Crystal record: MgScGaC2 (P-4m2)

MgScGaC2 was derived from MgScInC2 (P-4m2; itself a randomly generated crystal) by replacing In by Ga.

How was it computed?
Structure relaxed by PBEsol in the program VASP. Also run on that structure: G0W0@PBE (VASP). Relaxed separately: the machine-learned potential SevenNet-0 and r2SCAN (VASP).

Computing times, on virtual CPUs of a shared server
Method | k-points | One run
PBEsol (VASP) | 9×9×7 | 36 s on 1 CPU
r2SCAN (VASP) | 9×9×7 | 1.7 min on 1 CPU
HSEsol (VASP) | 5×5×4 | 4.4 min on 4 CPUs
G0W0@PBE (VASP) | 4×4×3 | 14 min on 12 CPUs
SevenNet-0 | n/a | under 1 s on 1 CPU
One run is the wall time to compute the 5-atom cell from scratch, at fixed geometry with those k-points, plus any analysis of its bands, orbitals and charges, which differs between methods.

The G0W0@PBE gap is rough, as its k-mesh is coarse. The formation energy's elemental references include diamond-cubic C.

Where are the atoms?
Tetragonal, P-4m2 (No. 115), with a = 3.774 Å, c = 5.043 Å
C 2g (1/2, 0, 0.264)
Mg 1d (0, 0, 1/2)
Sc 1c (1/2, 1/2, 1/2)
Ga 1a (0, 0, 0)

What does the calculation predict?
Method | Band gap (eV) | Formation energy (eV/atom) | Volume per atom (Å³) | Highest TO phonon at Γ (cm⁻¹)
PBEsol | 0.15 | 0.528 | 14.37 | 532
G0W0@PBE | 0.89 | n/a | n/a | n/a
SevenNet-0 | n/a | 0.370 | 14.88 | 516
r2SCAN | 0.60 | n/a | 14.56 | 544

The PBEsol gap is so narrow that the bands may be crossed or inverted. The hybrid HSEsol in the program VASP disagrees on the band gap, giving 1.20 eV.

What is known of its stability?
At 0 K, PBEsol finds it unstable, with imaginary vibration at the zone centre (down to 72i cm⁻¹). In PBEsol it is unstable against its elements.